Relaxed surfaces of V2Ge2TiRu5 (P4/nmm)

Miller indices refer to the conventional cell with roughly a = 4.2 Å, c = 15.0 Å. A slab's termination, or an adsorbate's site, needn't be the most stable one. Unless it was free, the lattice is the bulk crystal's, which may come from another functional.

A (001) slab with N added as an adsorbate (Ge8NRu20Ti4V8), relaxed in RPBE with the first 28 atoms held:
41
Lattice="0 6.0815 0 -6.0834 0 0 0 0 28.42" pbc="T T F"
V -3.042 1.52 6.101
Ge 0 1.52 6.134
Ge -3.042 4.561 6.134
V 0 4.561 6.101
Ru -4.563 0 7.644
Ru -1.521 0 7.644
Ru -4.563 3.041 7.644
Ru -1.521 3.041 7.644
Ge -3.042 1.52 9.191
Ti 0 1.52 9.188
Ti -3.042 4.561 9.188
Ge 0 4.561 9.191
Ru -4.563 0 10.725
Ru -1.521 0 10.725
Ru -4.563 3.041 10.725
Ru -1.521 3.041 10.725
Ti -3.042 1.52 12.263
Ge 0 1.52 12.26
Ge -3.042 4.561 12.26
Ti 0 4.561 12.263
Ru -4.563 0 13.803
Ru -1.521 0 13.803
Ru -4.563 3.041 13.803
Ru -1.521 3.041 13.803
Ge -3.042 1.52 15.286
Ge 0 4.561 15.286
V 0 1.52 15.351
V -3.042 4.561 15.351
Ru -4.555 0.006 16.794
Ru -1.528 0.006 16.794
Ru -4.555 3.033 16.793
Ru -1.528 3.033 16.793
V 0 4.56 18.297
V -3.042 1.525 18.424
V 0 1.52 18.403
V -3.042 4.564 18.403
Ru -4.566 3.038 19.694
Ru -1.517 3.038 19.694
Ru -4.564 6.074 19.699
Ru -1.52 6.074 19.699
N 0 4.567 20.143

A (001) slab with N added as an adsorbate (Ge8NRu20Ti4V8, net moment 1.8 μB), relaxed in RPBE with the first 28 atoms held:
41
Lattice="0 6.0815 0 -6.0834 0 0 0 0 28.42" pbc="T T F"
Ru -4.563 0 6.298
Ru -1.521 0 6.298
Ru -4.563 3.041 6.298
Ru -1.521 3.041 6.298
V -3.042 1.52 7.497
V 0 1.52 7.48
V -3.042 4.561 7.48
V 0 4.561 7.497
Ru -4.563 0 9.121
Ru -1.521 0 9.121
Ru -4.563 3.041 9.121
Ru -1.521 3.041 9.121
Ge -3.042 1.52 10.634
V 0 1.52 10.569
V -3.042 4.561 10.569
Ge 0 4.561 10.634
Ru -4.563 0 12.117
Ru -1.521 0 12.117
Ru -4.563 3.041 12.117
Ru -1.521 3.041 12.117
Ti -3.042 1.52 13.657
Ge 0 1.52 13.66
Ge -3.042 4.561 13.66
Ti 0 4.561 13.657
Ru -4.563 0 15.195
Ru -1.521 0 15.195
Ru -4.563 3.041 15.195
Ru -1.521 3.041 15.195
Ge 0 4.561 16.743
Ge -3.041 1.52 16.753
Ti 0 1.52 16.751
Ti -3.041 4.561 16.751
Ru -4.555 0.007 18.278
Ru -1.528 0.007 18.279
Ru -4.555 3.033 18.279
Ru -1.528 3.033 18.279
Ge 0 1.52 19.716
Ge -3.041 4.561 19.715
V -3.043 1.519 19.784
V 0 4.56 20.038
N 0 4.56 21.61
